Relaxed surfaces of DyThNi4 (F-43m)

Miller indices refer to the conventional cell with roughly a = 7.2 Å. A slab's termination, or an adsorbate's site, needn't be the most stable one. Unless it was free, the lattice is the bulk crystal's, which may come from another functional.

A (111) slab (8 Dy, 32 Ni and 8 Th atoms), relaxed in r2SCAN with the first 22 atoms held:
48
Lattice="5.0796 0 0 0 8.7981 0 0 0 32.2099" pbc="T T F"
Ni 2.54 1.466 12.484
Ni 0 5.865 12.484
Dy 0 2.933 12.994
Dy 2.54 7.332 12.994
Ni 1.276 0.737 14.547
Ni 3.803 0.737 14.547
Ni 2.54 2.925 14.547
Ni 1.263 5.136 14.547
Ni 3.816 5.136 14.547
Ni 0 7.324 14.547
Th 0 2.933 16.105
Th 2.54 7.332 16.105
Ni 0 0 16.631
Ni 2.54 4.399 16.631
Dy 2.54 1.466 17.142
Dy 0 5.865 17.142
Ni 0 1.459 18.694
Ni 1.276 3.67 18.694
Ni 3.803 3.67 18.694
Ni 2.54 5.858 18.694
Ni 1.263 8.069 18.694
Ni 3.816 8.069 18.694
Dy 0 6.914 8.043
Th 2.54 1.166 8.099
Ni 0 2.831 8.482
Ni 2.54 7.382 8.54
Dy 2.54 4.516 8.569
Ni 0 4.444 10.295
Ni 1.303 2.302 10.422
Ni 3.777 2.302 10.422
Ni 1.295 6.523 10.46
Ni 3.785 6.523 10.46
Ni 2.54 8.788 10.502
Th 0 0.028 11.421
Th 2.54 4.381 11.895
Th 0 5.558 20.439
Th 2.54 2.025 20.485
Ni 2.54 7.385 20.706
Ni 0 2.836 20.815
Dy 0 8.748 21.028
Ni 1.25 6.65 22.705
Ni 3.83 6.65 22.705
Ni 1.22 1.99 22.831
Ni 3.859 1.99 22.831
Ni 0 4.307 22.754
Ni 2.54 8.729 22.779
Dy 2.54 4.37 23.613
Th 0 8.595 24.183

A (111) slab (4 Dy, 16 Ni and 4 Th atoms), relaxed in r2SCAN with the first 10 atoms held:
24
Lattice="5.0796 0 0 -2.5398 4.3991 0 0 0 31.6995" pbc="T T F"
Ni 1.276 0.737 13.51
Ni 3.803 0.737 13.51
Ni 2.54 2.925 13.51
Th 0 2.933 15.068
Ni 0 0 15.595
Dy 2.54 1.466 16.105
Ni 0 1.459 17.658
Ni -1.276 3.67 17.658
Ni 1.276 3.67 17.658
Th 2.54 1.466 19.216
Dy 0 0 7.847
Ni -1.263 2.203 9.38
Ni 1.263 2.203 9.38
Ni 0 4.391 9.38
Th 0 0 10.913
Ni 2.54 1.466 11.446
Dy 0 2.933 11.944
Ni 0 2.933 19.707
Dy 0 0 20.346
Ni -1.251 2.211 21.746
Ni 1.251 2.211 21.746
Ni 0 4.377 21.746
Th 0 0 23.554
Ni 2.54 1.466 23.606

A (100) slab (8 Dy, 32 Ni and 8 Th atoms), relaxed in r2SCAN:
48
Lattice="7.1836 0 0 0 7.1836 0 0 0 29.9872" pbc="T T F"
Th 5.388 1.796 8.211
Ni 2.858 1.13 8.898
Ni 0.734 2.462 8.898
Dy 3.056 4.128 8.949
Ni 6.054 4.326 8.898
Ni 4.721 6.449 8.898
Dy 0.536 6.648 8.949
Ni 0.871 4.463 10.523
Ni 2.721 6.313 10.523
Ni 4.532 0.94 10.704
Ni 6.243 2.652 10.704
Th 1.796 1.796 11.28
Th 5.388 5.388 11.28
Ni 2.699 4.485 12.264
Ni 0.893 6.291 12.264
Ni 6.285 0.898 12.412
Ni 4.49 2.693 12.412
Dy 0.013 3.605 13.212
Dy 3.579 7.171 13.212
Ni 0.929 0.883 14.098
Ni 2.663 2.708 14.098
Ni 4.475 4.521 14.098
Ni 6.3 6.255 14.098
Th 5.388 1.796 14.986
Th 1.796 5.388 15.001
Ni 2.708 0.929 15.889
Ni 0.883 2.663 15.889
Ni 6.255 4.475 15.889
Ni 4.521 6.3 15.889
Dy 7.171 0.013 16.776
Dy 3.605 3.579 16.776
Ni 0.898 4.49 17.576
Ni 2.693 6.285 17.576
Ni 4.485 0.893 17.723
Ni 6.291 2.699 17.723
Th 1.796 1.796 18.708
Th 5.388 5.388 18.708
Ni 2.652 4.532 19.283
Ni 0.94 6.243 19.283
Ni 6.313 0.871 19.464
Ni 4.463 2.721 19.464
Dy 4.128 0.536 21.038
Dy 6.648 3.056 21.038
Ni 1.13 0.734 21.089
Ni 2.462 2.858 21.089
Ni 4.326 4.721 21.089
Ni 6.449 6.054 21.089
Th 1.796 5.388 21.776

A (331) slab (7 Dy, 28 Ni and 7 Th atoms), relaxed in r2SCAN with the first 15 atoms held:
42
Lattice="5.0796 0 0 2.5398 11.0707 0 0 0 26.9449" pbc="T T F"
Ni 1.276 5.54 11.723
Ni 3.803 5.54 11.723
Ni 5.08 11.068 11.732
Th 2.54 2.913 12.342
Ni 2.54 7.569 12.543
Dy 5.08 1.165 12.754
Ni 5.08 4.076 13.38
Ni 3.816 9.619 13.371
Ni 6.343 9.619 13.371
Th 5.08 6.992 13.99
Ni 2.54 0.577 14.191
Dy 2.54 5.244 14.402
Ni 1.263 2.627 15.019
Ni 3.816 2.627 15.019
Ni 2.54 8.154 15.028
Dy 5.08 0.191 7.862
Dy 2.54 2.886 8.392
Ni 5.08 2.904 8.666
Ni 3.805 8.553 8.764
Ni 6.354 8.553 8.764
Th 5.08 5.607 9.125
Ni 5.08 10.605 9.228
Ni 2.54 6.862 10.075
Ni 1.228 1.381 10.164
Ni 3.851 1.381 10.164
Th 2.54 9.849 10.728
Ni 5.08 3.478 10.989
Dy 5.08 8.079 11.101
Ni 5.08 4.627 15.723
Th 5.08 0.363 15.93
Dy 5.08 9.371 16.01
Ni 2.54 1.164 16.593
Ni 3.797 6.659 16.611
Ni 6.362 6.659 16.611
Ni 2.54 8.611 17.472
Th 2.54 4.014 17.564
Ni 5.08 4.972 18.045
Ni 3.827 10.573 18.153
Ni 6.332 10.573 18.153
Th 5.08 7.644 18.748
Ni 2.54 1.535 18.846
Dy 5.08 2.047 19.248

A (311) slab (10 Dy, 40 Ni and 10 Th atoms), relaxed in r2SCAN with the first 18 atoms held:
60
Lattice="8.7981 0 0 2.9327 9.7267 0 0 0 26.4497" pbc="T T F"
Th 5.865 0.884 11.328
Th 7.332 5.748 11.328
Ni 1.459 2.213 12.142
Ni 2.925 7.076 12.142
Dy 5.865 3.537 12.953
Dy 7.332 8.4 12.953
Ni 3.67 1.546 13.23
Ni 8.069 1.553 13.219
Ni 8.798 3.972 13.219
Ni 5.136 6.41 13.23
Ni 9.535 6.416 13.219
Ni 10.264 8.836 13.219
Th 2.933 4.421 13.494
Th 4.399 9.285 13.494
Ni 5.858 0.887 14.308
Ni 7.324 5.75 14.308
Dy 1.466 2.211 15.119
Dy 2.933 7.074 15.119
Th 9.116 2.316 7.825
Ni 1.428 4.58 8.038
Dy 5.966 6.279 8.417
Dy 3.899 1.708 8.687
Ni 7.05 1.832 9.02
Ni 7.921 4.297 8.991
Ni 3.66 4.524 8.983
Ni 5.047 9.061 9.049
Ni 8.822 6.55 9.082
Th 2.706 7.178 9.065
Ni 9.43 9.198 9.165
Ni 5.773 3.68 9.982
Ni 7.289 8.33 10.024
Dy 0.185 0.295 10.605
Dy 1.49 4.449 10.607
Ni 3.001 0.473 11.067
Ni 3.715 2.879 11.119
Ni 8.005 2.885 11.079
Ni 4.389 5.381 11.078
Ni 5.093 7.733 11.052
Ni 9.565 7.707 11.12
Ni 3.716 0.243 15.416
Ni 8.058 0.244 15.358
Ni 4.392 2.56 15.409
Ni 5.096 5.106 15.352
Ni 9.582 5.081 15.37
Ni 5.803 7.476 15.36
Th 7.288 3.343 15.793
Th 8.675 7.825 15.778
Ni 4.466 9.313 16.437
Ni 3.015 4.328 16.454
Ni 11.153 8.487 17.301
Ni 8.921 1.364 17.369
Ni 9.68 3.696 17.425
Ni 10.554 6.164 17.354
Ni 6.692 8.506 17.415
Ni 5.18 3.577 17.496
Dy 6.27 0.691 17.738
Th 4.716 6.396 17.783
Th 2.946 1.731 17.897
Ni 7.426 3.148 18.316
Dy 8.314 5.769 18.503
